Relaxed point defects in Ag2CdSiS4 (Pmn21)

Each is one defect in a periodic cell, named by the atoms that it adds and removes. Nearby atoms may have rearranged, and its site needn't be the most stable one. Unless it was free, the lattice is the bulk crystal's, which may come from another functional.

Si in place of one S atom (Ag12Cd6S23Si7, charge -1, atomic moments summing to 0.5 μB), loosely relaxed in r2SCAN:
48
Lattice="0 7.0444 -6.6069 7.648 0 -6.6069 -7.648 -7.0444 -6.6069" pbc="T T T"
Ag -2.037 -1.235 -16.536
S 3.63 2.186 -14.47
S 0.046 -4.286 -14.123
Si -0.021 2.777 -14.113
S -1.723 -1.252 -14.041
S 1.787 -1.28 -14.035
Si 0.027 -2.297 -13.361
Cd 3.755 4.48 -13.383
Cd -3.825 -2.566 -13.326
Ag 1.482 1.155 -13.137
Ag -1.436 1.143 -13.026
S 0.023 -2.235 -11.251
S -2.109 -5.88 -10.815
S -3.808 -2.806 -10.765
S -5.557 1.176 -10.801
S 3.782 4.231 -10.807
S 2.14 1.119 -10.651
S 5.558 1.227 -10.721
S -2.128 1.121 -10.565
Cd 0.008 2.556 -10.384
Si -3.775 -4.806 -10.038
Cd -0.013 -4.484 -9.983
Si -3.877 2.211 -9.999
Si 3.822 2.262 -10.018
Ag -5.642 -1.21 -9.938
Ag 2.059 5.855 -9.864
Ag -1.94 -1.37 -9.786
Ag 2.018 -1.344 -9.801
S -3.625 -4.893 -7.91
S 3.81 2.233 -7.889
S -0.029 2.851 -7.631
S 5.882 -1.207 -7.398
S 1.734 5.856 -7.374
S -1.767 -1.073 -7.307
S 1.723 -1.07 -7.322
Cd -3.752 -2.627 -6.757
Si -0.015 4.775 -6.76
Ag -5.687 -5.732 -6.693
Ag 5.829 1.258 -6.681
Si -0.019 -2.173 -6.648
Ag -1.859 1.419 -6.644
Ag 1.706 1.38 -6.587
S -0.013 4.827 -4.622
S -0.007 -2.078 -4.493
S -3.831 -2.854 -4.178
S 2.1 1.228 -4.087
Cd 0.001 2.585 -3.463
Ag -2.097 -1.215 -3.284

Si in place of one Ag atom (Ag11Cd6S24Si7, charge +3), loosely relaxed in r2SCAN:
48
Lattice="0 7.0444 -6.6069 7.648 0 -6.6069 -7.648 -7.0444 -6.6069" pbc="T T T"
S -0.028 -2.102 -17.761
Ag -2.123 -1.304 -16.497
S 3.752 2.059 -14.664
S 1.807 -1.28 -14.058
S -0.04 2.76 -14.095
S 0.202 -4.532 -13.964
S -1.611 -1.446 -14.041
Cd 3.776 4.322 -13.4
Si 0.161 -2.338 -13.253
Cd -3.687 -2.667 -13.198
Ag -1.72 1.061 -13.248
Ag 1.769 1.217 -13.192
S 0.109 -2.217 -11.16
S -5.568 1.276 -11.127
S -2.039 1.143 -10.773
S 5.517 1.227 -10.775
S 3.748 4.247 -10.815
S 2.09 1.188 -10.708
S -2.189 -5.882 -10.597
S -3.877 -2.815 -10.638
Si -3.712 2.283 -10.157
Cd 0.029 2.582 -10.086
Si -3.956 -4.844 -10.042
Cd -0.165 -4.414 -10.009
Ag -5.683 -1.096 -9.957
Si 3.797 2.282 -10.031
Ag -1.954 -1.272 -9.911
Ag 2.009 5.824 -9.896
Ag 2.087 -1.186 -9.843
S 3.772 2.232 -7.876
S -3.933 -4.992 -7.711
S 0.138 3.029 -7.505
S 1.752 -1.254 -7.38
S -1.682 -1.157 -7.428
S 5.8 -1.149 -7.394
S 1.698 6.228 -7.322
Si -5.72 -5.747 -6.728
Cd -3.698 -2.466 -6.68
Si 0.003 -2.274 -6.709
Ag 1.701 1.175 -6.682
Ag -1.731 1.392 -6.703
Si -0.122 4.944 -6.66
Ag 5.704 1.244 -6.543
S -0.022 -2.207 -4.582
S -3.792 -2.77 -4.18
S 1.995 1.18 -4.121
Cd -0.078 2.578 -3.635
Ag -1.984 -1.168 -3.3

Si in place of one Ag atom (Ag11Cd6S24Si7, charge +2, atomic moments summing to 0.6 μB), loosely relaxed in r2SCAN:
48
Lattice="0 7.0444 -6.6069 7.648 0 -6.6069 -7.648 -7.0444 -6.6069" pbc="T T T"
Ag -2.06 -1.318 -16.508
S 3.739 2.125 -14.636
S 1.775 -1.185 -14.072
S -0.061 2.765 -14.138
S 0.11 -4.283 -14.011
S -1.718 -1.288 -14.021
Cd 3.849 4.389 -13.403
Si 0.068 -2.198 -13.302
Cd -3.729 -2.695 -13.225
Ag -1.805 1.173 -13.231
Ag 1.753 1.264 -13.19
S -7.624 -2.156 -11.165
S 0.053 -2.163 -11.189
S -5.531 1.332 -11.125
S 5.552 1.211 -10.753
S 3.798 4.225 -10.822
S -2.056 1.171 -10.748
S 2.109 1.188 -10.712
S -2.181 -5.874 -10.58
S -3.891 -2.84 -10.632
Cd -0.095 -4.416 -10.081
Si -3.734 2.313 -10.134
Cd 0.04 2.559 -10.059
Si -3.962 -4.857 -10.009
Ag -5.66 -1.028 -9.987
Si 3.829 2.26 -10.024
Ag -2 -1.259 -9.912
Ag 2.053 -1.203 -9.863
Ag 2.014 5.762 -9.891
S 3.829 2.169 -7.878
S -4.026 -4.974 -7.704
S 0.059 2.878 -7.486
S 1.755 -1.258 -7.389
S -1.701 -1.19 -7.424
S 5.934 -1.164 -7.382
S 1.855 5.87 -7.351
Si -5.878 -5.812 -6.785
Cd -3.77 -2.47 -6.702
Si 0.007 -2.289 -6.723
Ag -1.814 1.315 -6.675
Si 0.001 4.836 -6.684
Ag 1.75 1.179 -6.645
Ag 5.817 1.254 -6.528
S -0.007 -2.242 -4.596
S -3.775 -2.738 -4.186
S 1.989 1.151 -4.085
Cd -0.067 2.59 -3.507
Ag -1.94 -1.185 -3.277

Si in place of one Cd atom (Ag12Cd5S24Si7, charge +2), relaxed in r2SCAN:
48
Lattice="0 7.0444 -6.6069 7.648 0 -6.6069 -7.648 -7.0444 -6.6069" pbc="T T T"
S 1.74 1.406 -17.198
Ag -1.832 -1.359 -16.365
S 3.737 2.226 -14.48
S 0.043 -4.317 -14.192
S -1.71 -1.277 -13.857
S 1.726 -1.235 -13.834
Cd -3.88 -2.665 -13.344
Si 0.02 -2.407 -13.344
Ag -1.75 1.236 -13.274
Ag 1.675 1.294 -13.252
Cd 3.848 4.49 -13.289
S 0.005 -2.511 -11.055
S -2.312 1.223 -10.782
S 2.079 1.261 -10.761
S -3.868 -2.721 -10.739
S 5.567 1.162 -10.733
S 3.885 4.272 -10.735
S -1.758 -5.635 -10.586
Cd -0.089 2.5 -10.066
Si -0.015 -4.41 -10.044
Ag -2.009 -1.177 -9.959
Si 3.857 2.265 -10.024
Si -3.926 2.387 -9.974
Si -3.745 -4.67 -9.944
Ag 2.021 -1.117 -9.919
Ag 1.954 5.737 -9.95
Ag -5.808 -1.244 -9.73
S 3.891 2.135 -7.89
S -3.827 -4.855 -7.837
S -0.018 -4.192 -7.849
S -1.742 -1.141 -7.475
S -0.007 2.78 -7.522
S 1.774 -1.16 -7.434
S 5.928 -1.21 -7.413
S 1.747 5.818 -7.432
Si 0.01 -2.159 -6.86
Cd -3.744 -2.581 -6.73
Si 0.009 4.766 -6.746
Ag -1.858 1.313 -6.605
Ag 1.819 1.311 -6.607
Ag -5.956 -5.903 -6.539
Ag 5.949 1.189 -6.547
S 0 -2.345 -4.748
S 0.039 4.765 -4.607
S -3.861 -2.718 -4.165
S 2.358 1.14 -4.142
Cd 0.112 2.432 -3.603
Ag -1.899 -1.268 -3.321

Si in place of one Cd atom (Ag12Cd5S24Si7, charge +1, atomic moments summing to 0.6 μB), loosely relaxed in r2SCAN:
48
Lattice="0 7.0444 -6.6069 7.648 0 -6.6069 -7.648 -7.0444 -6.6069" pbc="T T T"
S 1.977 1.293 -17.318
Ag -1.928 -1.216 -16.441
S 3.745 2.203 -14.506
S -0.018 2.903 -14.34
S 0.017 -4.315 -14.197
S -1.704 -1.246 -13.89
S 1.719 -1.238 -13.875
Cd -3.86 -2.606 -13.331
Si 0.01 -2.394 -13.348
Ag -1.696 1.284 -13.254
Cd 3.835 4.467 -13.319
Ag 1.655 1.296 -13.244
S 0.011 -2.588 -11.111
S -2.17 1.199 -10.763
S 3.868 4.258 -10.752
S -1.949 -5.705 -10.663
S -3.844 -2.721 -10.734
S 2.085 1.214 -10.744
S 5.539 1.158 -10.72
Si 0.005 -4.548 -10.069
Cd -0.034 2.532 -10.055
Si -3.795 -4.7 -9.986
Si -3.854 2.308 -10.018
Si 3.834 2.258 -10.021
Ag -1.906 -1.224 -9.927
Ag 1.968 -1.207 -9.905
Ag 2.002 5.798 -9.917
Ag -5.729 -1.177 -9.81
S -3.795 -4.843 -7.866
S 3.846 2.186 -7.886
S -0.019 2.801 -7.497
S 1.754 -1.175 -7.4
S 5.914 -1.203 -7.386
S -1.726 -1.147 -7.422
S 1.737 5.835 -7.409
Cd -3.76 -2.572 -6.734
Si 0.007 -2.196 -6.749
Si 0.002 4.783 -6.718
Ag -5.866 -5.83 -6.617
Ag 5.872 1.226 -6.576
Ag -1.868 1.301 -6.602
Ag 1.798 1.277 -6.619
S 0.011 -2.262 -4.624
S 0.017 4.797 -4.584
S -3.843 -2.765 -4.172
S 2.231 1.18 -4.135
Cd 0.043 2.471 -3.577
Ag -1.959 -1.274 -3.279
